Relaxed structures from a DFT study of the aqueous cleavage of the Y-O bond of YF2(H2O)-OY(OH)2(H2O) (a cluster model of Y2O3) by HCl; 3 further explicit waters, its parts already together

They can include metastable forms and fragments. Learned potentials proposed many of the starting structures.

The reactants' complex (1 Cl, 2 F, 13 H, 8 O and 2 Y atoms, singlet), relaxed in B3LYP-D4 in a continuum of water:
26
pbc="F F F"
O 2.403 0.841 2.25
Y 0.774 0.806 0.926
O -0.869 1.33 -0.784
O 2.209 1.28 -0.911
O 0.695 -1.351 0.288
Y -1.259 -2.24 -0.372
O -0.22 -2.068 -2.565
F -1.611 -4.276 -0.768
F -2.589 -0.67 -0.976
Cl 0.639 0.782 -3.511
O -0.991 0.198 2.326
O -2.033 -2.035 1.699
O 0.248 3.094 1.429
H 3.198 0.991 2.769
H -0.467 1.283 -1.682
H 3.101 0.898 -0.908
H 1.831 1.1 -1.811
H -1.606 0.668 -0.824
H 0.057 -1.174 -2.89
H 1.505 -1.71 -0.103
H -1.689 0.837 2.533
H -0.655 -2.497 -3.318
H -1.868 -2.707 2.375
H -1.454 -0.713 2.132
H 0.868 3.671 1.904
H -0.217 3.66 0.793

The products' complex (1 Cl, 2 F, 13 H, 8 O and 2 Y atoms, singlet), relaxed in B3LYP-D4 in a continuum of water:
26
pbc="F F F"
O 1.571 -1.365 1.535
Y -0.748 -0.846 1.526
O -1.939 -2.065 2.783
O -2.147 0.484 0.188
O -0.344 -1.888 -0.568
Y 1.293 1.476 -1.3
O 1.76 1.965 0.959
F -0.588 2.341 -0.727
F 2.772 2.729 -2.074
Cl 0.202 0.822 -3.686
O -0.061 0.996 2.483
O 1.946 -0.608 -0.925
O -2.182 -0.777 -2.286
H 2.103 -0.893 2.194
H -2.286 -1.915 3.672
H -2.394 0.031 -0.65
H -1.62 1.273 -0.121
H 1.044 1.611 1.611
H 2.615 1.67 1.306
H 0.521 -1.495 -0.892
H -1.019 -1.652 -1.245
H -0.678 1.67 2.8
H 1.908 -1.073 0.624
H 2.64 -1.015 -1.463
H -2.81 -1.205 -2.888
H -1.56 -0.27 -2.853

An intermediate (1 Cl, 2 F, 13 H, 8 O and 2 Y atoms, singlet), relaxed in B3LYP-D4 in a continuum of water:
26
pbc="F F F"
O 1.27 0.318 1.976
Y 0.697 -1.59 1.053
O 1.57 -3.44 1.546
O -1.188 -1.611 2.508
O -0.889 -1.133 -0.459
Y -2.074 0.808 -0.42
O -1.1 1.205 -2.602
F -3.795 0.088 -1.404
F -2.662 0.307 1.593
Cl -2.928 3.357 -0.307
O 2.287 -1.095 -0.648
O -0.02 1.847 0.388
O 1.504 1.228 -1.789
H 0.523 1.312 1.087
H 1.973 -4.295 1.719
H -1.817 -0.878 2.249
H -1.031 -1.515 3.46
H -0.114 1.191 -2.545
H -1.341 0.596 -3.317
H -0.759 -1.499 -1.346
H 1.081 1.619 -0.983
H 2.469 -1.776 -1.314
H -0.086 2.76 0.706
H 2.191 0.589 2.091
H 2.163 1.871 -2.091
H 2.078 -0.261 -1.148

A reactant or product on its own (1 Cl, 2 F, 2 H, 1 O and 1 Y atoms, singlet), relaxed in B3LYP-D4 in a continuum of water:
7
pbc="F F F"
O -0.588 -0.992 1.075
Y 0.456 0.411 -0.473
F 1.671 -0.612 -1.793
F 1.654 1.794 0.478
Cl -1.096 1.87 -1.949
H -1.076 -0.647 1.841
H -1.02 -1.824 0.822
